Relaxed structures: BaMgPF

In BaMgPF, every P atom was replaced by Sb or Bi. Each began in the structure of BaMgPF, and the atoms and the lattice relaxed within its symmetry.

BaMgPF (P4/nmm), relaxed in AM05 (SIESTA):
{"group": "P4/nmm", "origin": 2, "cell": {"a": 4.307, "c": 9.4}, "sites": [["Ba", "2c", 0.25, 0.25, 0.66], ["F", "2b", 0.25, 0.75, 0.5], ["Mg", "2a", 0.25, 0.75, 0], ["P", "2c", 0.25, 0.25, 0.158]]}

BaMgBiF (P4/nmm), relaxed in AM05 (SIESTA):
{"group": "P4/nmm", "origin": 2, "cell": {"a": 4.622, "c": 9.871}, "sites": [["Ba", "2c", 0.25, 0.25, 0.6362], ["Bi", "2c", 0.25, 0.25, 0.1873], ["F", "2b", 0.25, 0.75, 0.5], ["Mg", "2a", 0.25, 0.75, 0]]}
